Relaxed structures: P-43m Cu3VSe4(110) on F-43m GaP(110)

1 cell of Cu3VSe4(110) on 2 of GaP(110), with [001] along [001]; the film is strained by −2.0% and −2.0% in the plane and +1.7% along its normal. The learned potential PET-MAD placed the film on the substrate, for up to three pairs of terminations. DFT then relaxed up to 6 Å on each side of the interface, with the rest of the substrate held and the rest of the film rigid, and the same atoms of each slab alone.

The interface (18 Cu, 20 Ga, 20 P, 24 Se and 6 V atoms), relaxed in r2SCAN+rVV10:
88
Lattice="0 5.4344 0 -7.6854 0 0 0 0 57.6" pbc="T T F"
P -3.849 1.202 7.122
P -0.006 1.202 7.122
Ga -5.77 2.338 7.722
Ga -1.927 2.338 7.722
Ga -3.843 0.001 9.171
Ga -0.001 0.001 9.171
P -5.766 4.078 9.257
P -1.924 4.078 9.257
P -3.843 1.336 11.149
P -0.001 1.336 11.149
Ga -5.763 2.704 11.186
Ga -1.92 2.704 11.186
Ga -3.843 0 13.085
Ga 0 0 13.085
P -5.764 4.076 13.085
P -1.921 4.076 13.085
P -3.843 1.359 15.006
P 0 1.359 15.006
Ga -5.764 2.717 15.006
Ga -1.921 2.717 15.006
Ga -3.843 0 16.927
Ga 0 0 16.927
P -5.764 4.076 16.927
P -1.921 4.076 16.927
P -3.843 1.359 18.849
P 0 1.359 18.849
Ga -5.764 2.717 18.849
Ga -1.921 2.717 18.849
P -5.766 4.065 20.779
P -1.918 4.06 20.782
Ga -3.836 5.421 20.753
Ga -0.005 5.431 20.767
P -3.833 1.378 22.673
P -0.016 1.357 22.7
Ga -5.78 2.702 22.717
Ga -1.913 2.755 22.765
Ga -3.754 5.11 24.233
Ga -0.058 5.228 24.442
P -5.741 4.013 24.673
P -1.925 3.891 24.834
Cu -6.159 2.866 26.487
Se -0.132 1.223 26.611
Se -1.924 3.757 28.537
Cu -0.038 5.191 28.526
V -0.036 2.466 28.599
Se -5.78 3.82 28.586
Se -0.03 1.1 30.5
Se -3.856 1.136 30.62
Cu -5.798 2.487 30.576
Cu -1.931 2.526 30.561
V -3.86 2.479 32.548
Se -5.789 3.829 32.546
Se -1.936 3.825 32.547
Cu -3.865 5.202 32.547
Se -3.855 1.142 34.482
Cu -5.775 2.525 34.541
Cu -1.935 2.523 34.542
Se -0.011 1.145 34.602
V -0.017 2.479 36.538
Se -5.779 3.825 36.537
Se -1.946 3.829 36.536
Cu -0.022 5.202 36.537
Se -0.013 1.142 38.472
Cu -5.777 2.523 38.531
Cu -1.933 2.525 38.531
Se -3.854 1.145 38.592
V -3.86 2.479 40.527
Se -5.789 3.829 40.526
Se -1.936 3.825 40.527
Cu -3.865 5.202 40.527
Se -3.855 1.142 42.462
Cu -5.775 2.525 42.521
Cu -1.935 2.523 42.521
Se -0.011 1.145 42.581
V -0.017 2.479 44.517
Se -5.779 3.825 44.516
Se -1.946 3.829 44.516
Cu -0.022 5.202 44.517
Se -0.015 1.143 46.444
Cu -1.953 2.506 46.498
Cu -5.794 2.564 46.533
Se -3.89 1.141 46.6
V -3.889 2.506 48.508
Se -1.879 3.866 48.453
Se -5.77 3.789 48.571
Cu -3.864 5.216 48.563
Cu -1.851 2.143 49.971
Se -3.864 1.198 50.468

The strained slab of P-43m Cu3VSe4(110) alone (18 Cu, 24 Se and 6 V atoms), relaxed in r2SCAN+rVV10:
48
Lattice="0 5.4344 0 -7.6854 0 0 0 0 38.4" pbc="T T F"
Se -0.011 1.171 7.274
Cu -5.77 2.316 7.638
V -0.026 2.478 9.239
Se -1.913 3.769 9.158
Cu -0.014 5.199 9.187
Se -5.717 3.858 9.316
Se -0.045 1.113 11.155
Cu -1.94 2.552 11.197
Se -3.851 1.136 11.291
Cu -5.804 2.48 11.255
V -3.852 2.476 13.218
Se -5.781 3.825 13.216
Se -1.929 3.821 13.217
Cu -3.857 5.198 13.217
Se -3.848 1.139 15.152
Cu -5.768 2.522 15.211
Cu -1.927 2.52 15.212
Se -0.004 1.141 15.272
V -0.009 2.476 17.207
Se -5.771 3.821 17.207
Se -1.939 3.825 17.206
Cu -0.014 5.198 17.207
Se -0.005 1.139 19.142
Cu -5.77 2.52 19.201
Cu -1.925 2.522 19.201
Se -3.846 1.141 19.262
V -3.852 2.476 21.197
Se -5.781 3.825 21.196
Se -1.929 3.821 21.197
Cu -3.857 5.198 21.197
Se -3.848 1.139 23.132
Cu -5.768 2.522 23.191
Cu -1.927 2.52 23.191
Se -0.004 1.141 23.252
V -0.009 2.476 25.187
Se -5.771 3.821 25.186
Se -1.939 3.825 25.186
Cu -0.014 5.198 25.187
Se -0.008 1.14 27.114
Cu -1.945 2.503 27.168
Cu -5.786 2.561 27.203
Se -3.882 1.138 27.27
Se -1.872 3.863 29.123
V -3.881 2.503 29.179
Se -5.763 3.785 29.241
Cu -3.856 5.213 29.233
Cu -1.843 2.14 30.641
Se -3.856 1.194 31.139
